Relaxed structures from a DFT study of interstitial Cu at the intrinsic stacking fault on (111) in InP (F-43m)

They can include metastable forms, forms that only their symmetry keeps from distorting, and reference structures, such as a clean host or a free molecule. Many lattices were held, and may come from another functional. Learned potentials proposed many of the starting structures, and made any amorphous part.

A periodic cell with the fault and a point defect at one site (1 Cu, 96 In and 96 P atoms, charge +1), relaxed in r2SCAN:
193
Lattice="12.6145 -7.283 0 0 14.566 0 0 0 27.4822" pbc="T T T"
P 6.313 -3.645 2.553
P 10.52 -3.636 2.557
P 0.002 0.003 2.56
P 4.208 0.009 2.577
P 8.416 0.001 2.557
P 12.613 0.01 2.553
P 2.11 3.643 2.577
P 6.326 3.654 2.567
P 10.525 3.65 2.553
P 4.207 7.291 2.557
P 8.422 7.293 2.553
P 2.109 10.932 2.558
In 8.419 -4.848 3.41
In 2.1 -1.21 3.414
In 6.316 -1.219 3.394
In 10.519 -1.212 3.411
In 0 2.427 3.414
In 4.227 2.442 3.399
In 8.431 2.429 3.396
In 2.101 6.082 3.395
In 6.318 6.09 3.396
In 10.515 6.073 3.416
In 0.009 9.718 3.41
In 4.208 9.718 3.411
P 8.419 -4.854 5.988
P 12.604 -4.857 5.992
P 6.303 -1.266 5.976
P 10.511 -1.212 5.991
P 4.207 2.429 6.043
P 8.443 2.436 5.977
P 2.055 6.093 5.977
P 6.33 6.096 5.977
P 10.506 6.067 5.996
P 0.005 9.72 5.988
P 4.205 9.711 5.99
P 2.095 13.346 5.992
In 6.399 1.141 6.772
In 10.535 1.211 6.849
In 4.187 4.971 6.773
In 6.315 8.52 6.849
In 8.424 -2.437 6.854
In 12.596 -2.439 6.86
In 2.068 1.195 6.853
In 8.407 4.855 6.855
In 12.605 4.857 6.857
In 2.101 8.515 6.854
In 10.508 8.49 6.857
In 4.185 12.13 6.86
Cu 4.775 2.755 8.337
P 10.517 -6.059 9.431
P 8.394 -2.42 9.427
P 12.601 -2.424 9.431
P 2.102 1.213 9.434
P 6.266 1.234 9.415
P 10.514 1.227 9.423
P 4.203 4.808 9.415
P 8.44 4.873 9.429
P 2.101 8.479 9.427
P 6.319 8.492 9.423
P 0.011 12.137 9.431
P 4.201 12.124 9.431
In 10.5 -3.634 10.304
In 4.183 -0.032 10.323
In 8.432 0.004 10.294
In 12.607 -0.002 10.305
In 2.064 3.639 10.323
In 10.532 3.648 10.308
In 4.219 7.299 10.294
In 8.425 7.297 10.308
In 12.607 7.279 10.307
In 2.103 10.91 10.304
In 6.302 10.919 10.305
In 6.394 3.69 10.393
P 10.506 -3.643 12.878
P 4.197 -0.007 12.89
P 8.4 0.001 12.867
P 12.608 -0.003 12.878
P 2.093 3.636 12.89
P 6.305 3.639 12.932
P 10.511 3.64 12.881
P 4.202 7.273 12.867
P 8.408 7.281 12.881
P 12.609 7.279 12.881
P 2.099 10.918 12.878
P 6.302 10.918 12.878
In 8.403 -2.431 13.739
In 12.603 -2.428 13.749
In 10.507 1.213 13.743
In 2.098 8.491 13.739
In 6.304 8.491 13.743
In 10.509 8.497 13.747
In -0.001 12.134 13.747
In 4.2 12.127 13.749
In 2.092 1.207 13.753
In 6.301 1.195 13.756
In 4.186 4.858 13.756
In 8.423 4.862 13.762
P 10.513 -6.069 16.322
P 8.409 -2.427 16.315
P 2.102 1.212 16.326
P 6.308 1.21 16.327
P 10.511 1.211 16.319
P -0.001 4.854 16.322
P 4.203 4.855 16.327
P 8.413 4.856 16.332
P 2.104 8.493 16.315
P 6.306 8.494 16.319
P 0.001 12.137 16.322
P 4.205 12.135 16.322
In 6.309 -3.643 17.177
In 10.51 -3.641 17.178
In 4.204 -0.004 17.183
In 8.412 -0.003 17.183
In 2.1 3.64 17.182
In 6.308 3.64 17.179
In 10.516 3.638 17.182
In 0.001 7.283 17.177
In 4.204 7.284 17.183
In 8.41 7.286 17.182
In 2.103 10.921 17.178
In -0.001 14.564 17.181
P 6.311 -3.641 19.748
P 10.514 -3.641 19.75
P 0.003 7.284 19.748
P 2.105 10.924 19.75
P 0.002 0 19.752
P 4.208 0 19.753
P 8.414 -0.001 19.753
P 2.105 3.642 19.753
P 6.309 3.641 19.75
P 10.515 3.64 19.753
P 4.207 7.285 19.753
P 8.411 7.284 19.752
In 8.413 -4.854 20.607
In 2.105 -1.214 20.607
In 6.311 -1.214 20.607
In 10.518 -1.214 20.607
In 0.002 2.428 20.607
In 4.207 2.428 20.608
In 8.412 2.428 20.606
In 2.105 6.07 20.607
In 6.31 6.069 20.606
In 10.514 6.069 20.606
In 0.004 9.711 20.607
In 4.208 9.714 20.607
P 8.413 -4.853 23.181
P 2.106 -1.211 23.182
P 6.312 -1.212 23.182
P 10.519 -1.213 23.182
P 0.005 2.429 23.182
P 4.209 2.43 23.182
P 8.412 2.429 23.181
P 2.106 6.072 23.182
P 6.31 6.07 23.181
P 10.515 6.071 23.181
P 0.004 9.713 23.181
P 4.209 9.716 23.182
In 10.516 -6.067 24.032
In 4.209 -2.422 24.038
In 8.416 -2.425 24.033
In 2.107 1.217 24.036
In 6.31 1.216 24.036
In 10.515 1.216 24.031
In 0.007 4.856 24.038
In 4.208 4.857 24.036
In 8.413 4.857 24.034
In 2.108 8.501 24.033
In 6.311 8.498 24.031
In 0.004 12.141 24.032
P 10.518 -6.065 26.609
P 4.21 -2.419 26.617
P 8.416 -2.425 26.61
P 2.106 1.217 26.615
P 6.311 1.217 26.615
P 10.515 1.218 26.608
P 0.009 4.858 26.617
P 4.208 4.859 26.615
P 8.413 4.859 26.612
P 2.107 8.502 26.61
P 6.312 8.499 26.608
P 0.006 12.143 26.609
In 6.313 -3.64 27.457
In 10.518 -3.638 27.461
In 0.003 0.003 27.463
In 4.208 0.009 27.471
In 8.415 0.002 27.459
In 2.111 3.642 27.471
In 6.311 3.645 27.462
In 10.519 3.646 27.457
In 0.003 7.289 27.457
In 4.209 7.289 27.459
In 8.416 7.289 27.457
In 2.108 10.93 27.461

A periodic cell with the fault and a point defect at one site (1 Cu, 96 In and 96 P atoms, charge +1), relaxed in r2SCAN:
193
Lattice="12.6145 -7.283 0 0 14.566 0 0 0 27.4822" pbc="T T T"
In 6.307 -3.641 0
In 10.512 -3.641 0
In 10.511 3.642 0
In 0 7.283 0
In 8.409 7.283 0
In 2.102 10.925 0
P 6.307 -3.641 2.572
P 10.512 -3.641 2.572
P 0.001 0.001 2.569
P 4.205 0.001 2.568
P 8.409 0.001 2.569
P 2.102 3.642 2.568
P 6.307 3.642 2.568
P 10.512 3.642 2.572
P 0 7.284 2.572
P 4.205 7.282 2.569
P 8.41 7.284 2.572
P 2.102 10.925 2.572
In 8.41 -4.855 3.425
In 2.103 -1.213 3.423
In 6.307 -1.213 3.423
In 10.511 -1.213 3.423
In 0.001 2.429 3.423
In 4.205 2.428 3.422
In 8.409 2.429 3.423
In 2.102 6.069 3.423
In 6.307 6.069 3.423
In 10.513 6.07 3.423
In 0 9.711 3.425
In 4.205 9.71 3.423
P 8.409 -4.855 6
P 2.103 -1.214 5.998
P 6.306 -1.214 5.998
P 10.511 -1.213 5.998
P 0 2.429 5.998
P 4.205 2.428 5.997
P 8.409 2.429 5.998
P 2.101 6.069 5.998
P 6.308 6.069 5.998
P 10.513 6.07 5.998
P 0 9.711 6
P 4.205 9.71 5.998
In 10.512 -6.068 6.849
In 8.409 -2.427 6.849
In 12.613 -2.427 6.849
In 2.102 1.214 6.847
In 6.307 1.214 6.847
In 10.511 1.215 6.849
In 4.205 4.856 6.847
In 8.411 4.857 6.849
In 2.102 8.496 6.849
In 6.307 8.496 6.849
In 0.001 12.139 6.849
In 4.204 12.137 6.849
P 10.513 -6.068 9.427
P 8.407 -2.427 9.427
P 12.61 -2.426 9.427
P 2.101 1.213 9.425
P 6.307 1.214 9.425
P 10.51 1.215 9.427
P 4.204 4.856 9.425
P 8.412 4.857 9.427
P 2.101 8.495 9.427
P 6.307 8.495 9.427
P 0.001 12.139 9.427
P 4.204 12.134 9.427
In 10.508 -3.641 10.28
In 0 0 10.279
In 4.204 -0.003 10.27
In 8.409 0 10.279
In 12.612 0.002 10.28
In 2.099 3.643 10.27
In 6.309 3.643 10.271
In 10.514 3.642 10.28
In 4.204 7.282 10.279
In 8.411 7.285 10.28
In 2.1 10.922 10.28
In 6.308 10.922 10.28
P 10.504 -3.642 12.866
P 4.204 -0.004 12.858
P 8.412 -0.003 12.868
P 12.609 0.005 12.866
P 2.098 3.643 12.858
P 6.309 3.643 12.858
P 10.518 3.641 12.866
P 4.204 7.287 12.868
P 8.412 7.288 12.866
P 12.609 7.28 12.868
P 2.098 10.917 12.866
P 6.308 10.918 12.866
In 10.513 -6.066 13.725
In 8.403 -2.428 13.725
In 12.608 -2.426 13.698
In 2.098 1.212 13.694
In 6.309 1.211 13.694
In 10.508 1.217 13.725
In 4.203 4.858 13.694
In 8.413 4.857 13.698
In 2.098 8.492 13.725
In 6.308 8.492 13.725
In 0.003 12.137 13.725
In 4.203 12.132 13.698
P 10.534 -6.053 16.312
P 8.382 -2.416 16.312
P 12.557 -2.396 16.286
P 2.15 1.242 16.299
P 6.258 1.241 16.3
P 10.488 1.23 16.312
Cu 4.205 2.428 16.303
P 4.203 4.799 16.3
P 8.465 4.887 16.286
P 2.099 8.467 16.312
P 6.309 8.468 16.312
P 0.025 12.15 16.311
P 4.203 12.073 16.286
In 10.483 -3.631 17.184
In 4.204 -0.148 17.247
In 0.001 0.001 17.202
In 8.407 0.001 17.203
In 12.59 0.017 17.184
In 1.974 3.715 17.247
In 6.434 3.715 17.247
In 10.539 3.652 17.184
In 4.204 7.281 17.203
In 8.432 7.301 17.184
In 2.097 10.894 17.184
In 6.31 10.895 17.184
P 10.504 -3.637 19.753
P 0.011 0.007 19.764
P 4.203 -0.016 19.79
P 8.396 0.007 19.764
P 12.605 0.003 19.753
P 2.087 3.649 19.79
P 6.32 3.649 19.79
P 10.517 3.646 19.753
P 4.203 7.268 19.764
P 8.416 7.286 19.753
P 2.102 10.915 19.753
P 6.304 10.916 19.753
In 8.408 -4.856 20.624
In 12.594 -4.852 20.637
In 6.312 -1.233 20.637
In 10.506 -1.212 20.619
In 4.204 2.427 20.61
In 8.428 2.431 20.637
In 12.613 2.427 20.624
In 2.088 6.084 20.637
In 6.319 6.084 20.637
In 10.515 6.071 20.619
In 4.203 9.705 20.619
In 2.095 13.333 20.637
P 8.408 -4.855 23.192
P 12.609 -4.855 23.2
P 6.308 -1.218 23.2
P 10.508 -1.212 23.188
P 4.204 2.428 23.18
P 8.412 2.428 23.201
P 2.099 6.072 23.2
P 6.309 6.072 23.201
P 10.515 6.071 23.188
P -0.001 9.71 23.192
P 4.204 9.707 23.188
P 2.1 13.348 23.2
In 2.103 1.214 24.049
In 6.306 1.214 24.049
In 4.204 4.855 24.049
In 8.412 -2.43 24.057
In 12.609 -2.425 24.055
In 10.514 1.212 24.057
In 8.414 4.858 24.055
In 12.611 4.853 24.057
In 2.101 8.501 24.057
In 6.307 8.5 24.057
In 10.507 8.496 24.057
In 4.204 12.133 24.055
P 10.511 -6.069 26.625
P 8.41 -2.428 26.626
P 12.613 -2.427 26.624
P 2.103 1.215 26.619
P 6.306 1.215 26.619
P 10.512 1.214 26.626
P 4.204 4.855 26.619
P 8.41 4.856 26.624
P 12.613 4.855 26.625
P 2.102 8.498 26.626
P 6.307 8.498 26.626
P 4.204 12.137 26.624
In 0.001 0.001 27.479
In 4.204 0 27.478
In 8.408 0.001 27.479
In 2.102 3.642 27.478
In 6.307 3.642 27.478
In 4.204 7.282 27.479

A periodic cell with the fault and a point defect at one site (1 Cu, 96 In and 96 P atoms, charge +1), relaxed in r2SCAN:
193
Lattice="12.6145 -7.283 0 0 14.566 0 0 0 27.4822" pbc="T T T"
In 6.306 -3.642 -0.002
In 4.202 -0.004 -0.002
In 8.412 -0.004 0.002
In 2.098 3.64 -0.002
In 6.306 3.64 0.001
In 10.509 3.639 0
In -0.001 7.282 -0.002
In 4.203 7.286 0.002
In 8.406 7.281 0
In 12.609 7.279 0
P 6.311 -3.641 2.569
P 10.514 -3.641 2.566
P 0 0 2.571
P 4.206 0 2.57
P 8.414 -0.001 2.573
P 2.104 3.642 2.57
P 6.308 3.642 2.572
P 10.513 3.642 2.571
P 0.003 7.285 2.569
P 4.206 7.287 2.573
P 8.41 7.283 2.571
P 2.104 10.926 2.566
In 8.413 -4.855 3.425
In 2.104 -1.213 3.426
In 6.31 -1.213 3.426
In 10.517 -1.215 3.426
In 0.001 2.428 3.426
In 4.206 2.428 3.427
In 8.411 2.427 3.427
In 2.104 6.07 3.426
In 6.308 6.07 3.427
In 10.513 6.069 3.426
In 0.003 9.713 3.425
In 4.207 9.715 3.426
P 8.417 -4.854 6
P 2.106 -1.21 6.001
P 6.313 -1.212 6
P 10.52 -1.212 6
P 0.005 2.429 6.001
P 4.209 2.43 6.002
P 8.413 2.429 6.001
P 2.107 6.073 6
P 6.31 6.071 6.001
P 10.516 6.071 6.001
P 0.005 9.717 6
P 4.21 9.717 6
In 8.416 -2.425 6.849
In 10.518 1.217 6.85
In 2.108 8.502 6.849
In 6.313 8.5 6.85
In 10.519 -6.068 6.856
In 4.21 -2.422 6.855
In 2.107 1.217 6.854
In 6.311 1.215 6.853
In 0.007 4.857 6.854
In 4.208 4.858 6.853
In 8.414 4.858 6.851
In 0.004 12.144 6.856
P 10.522 -6.07 9.434
P 4.21 -2.423 9.432
P 8.416 -2.425 9.424
P 2.11 1.218 9.434
P 6.314 1.216 9.431
P 10.519 1.22 9.425
P 0.007 4.858 9.432
P 4.209 4.86 9.431
P 8.416 4.859 9.426
P 2.108 8.502 9.424
P 6.316 8.5 9.425
P 0.004 12.148 9.434
In 6.315 -3.639 10.278
In 10.516 -3.64 10.279
In 0.011 0.007 10.298
In 4.211 0.005 10.288
In 8.42 0.002 10.278
In 2.109 3.645 10.288
In 6.315 3.646 10.278
In 10.517 3.646 10.284
In 0.006 7.289 10.278
In 4.212 7.291 10.278
In 8.416 7.285 10.284
In 2.106 10.928 10.279
P 6.317 -3.64 12.862
P 10.511 -3.642 12.863
P 0.013 0.007 12.893
P 4.22 -0.001 12.881
P 8.425 0 12.862
P 6.317 3.647 12.862
P 10.516 3.648 12.868
P 2.109 3.655 12.881
P 0.006 7.291 12.862
P 4.213 7.296 12.862
P 8.418 7.283 12.868
P 2.101 10.923 12.863
In 10.513 -6.064 13.726
In 8.413 -2.424 13.722
In 12.605 -2.419 13.705
In 2.124 1.226 13.709
In 6.329 1.221 13.707
In 10.521 1.221 13.721
In 4.222 4.871 13.707
In 8.416 4.859 13.728
In 2.107 8.498 13.722
In 6.318 8.5 13.721
In 0.005 12.136 13.726
In 4.208 12.125 13.706
P 8.407 -2.426 16.307
P 12.564 -2.407 16.293
P 6.341 1.223 16.294
P 10.518 1.223 16.305
P 12.608 4.847 16.31
P 4.23 4.88 16.293
P 8.403 4.851 16.314
P 2.103 8.493 16.307
P 6.318 8.497 16.305
P 10.502 8.495 16.31
P 4.198 12.083 16.293
P 2.103 1.214 16.36
In 4.296 -0.074 17.084
In 2.084 3.757 17.084
In 10.491 -3.654 17.178
In 8.433 -0.003 17.163
In 12.613 0.015 17.169
In 6.305 3.64 17.174
In 10.504 3.642 17.173
In 4.214 7.304 17.163
In 8.406 7.275 17.173
In 12.58 7.263 17.167
In 2.082 10.912 17.178
In 6.32 10.915 17.169
Cu 2.689 1.552 18.65
P 6.291 -3.633 19.743
P 10.497 -3.638 19.748
P 4.166 0.02 19.728
P 8.412 0.012 19.737
P 2.101 3.597 19.727
P 10.523 3.639 19.748
P 6.339 3.659 19.748
P 0 7.264 19.742
P 4.217 7.279 19.737
P 8.413 7.293 19.748
P 12.611 7.281 19.747
P 2.098 10.909 19.748
In 12.577 -4.86 20.629
In 8.396 -4.849 20.617
In 6.33 -1.209 20.606
In 10.506 -1.216 20.616
In 8.43 2.431 20.622
In 2.118 6.086 20.606
In 6.321 6.084 20.622
In 10.503 6.063 20.619
In -0.001 9.695 20.617
In 4.2 9.705 20.616
In 2.081 13.321 20.629
In 4.292 2.479 20.707
P 12.603 -4.859 23.192
P 6.291 -1.211 23.174
P 10.503 -1.215 23.185
P 4.197 2.423 23.241
P 8.408 2.426 23.19
P 12.61 2.419 23.186
P 2.097 6.053 23.174
P 6.305 6.068 23.19
P 10.507 6.066 23.188
P 4.2 9.703 23.185
P 8.4 9.71 23.186
P 2.094 13.343 23.192
In 8.399 -2.428 24.043
In 12.603 -2.43 24.049
In 2.097 8.487 24.043
In 4.198 12.129 24.049
In 2.079 1.2 24.059
In 6.318 1.206 24.064
In 10.508 1.21 24.054
In 12.604 4.845 24.051
In 4.204 4.868 24.064
In 8.407 4.853 24.054
In 6.302 8.495 24.054
In 10.498 8.492 24.051
P 8.405 -2.428 26.614
P 12.612 -2.428 26.618
P 2.097 1.211 26.625
P 6.308 1.21 26.63
P 10.51 1.212 26.622
P 4.202 4.857 26.63
P 8.407 4.854 26.623
P 12.61 4.852 26.62
P 2.1 8.492 26.614
P 6.305 8.496 26.622
P 10.508 8.494 26.62
P 4.203 12.136 26.618
In 10.508 -3.642 27.475
In 2.1 10.921 27.475
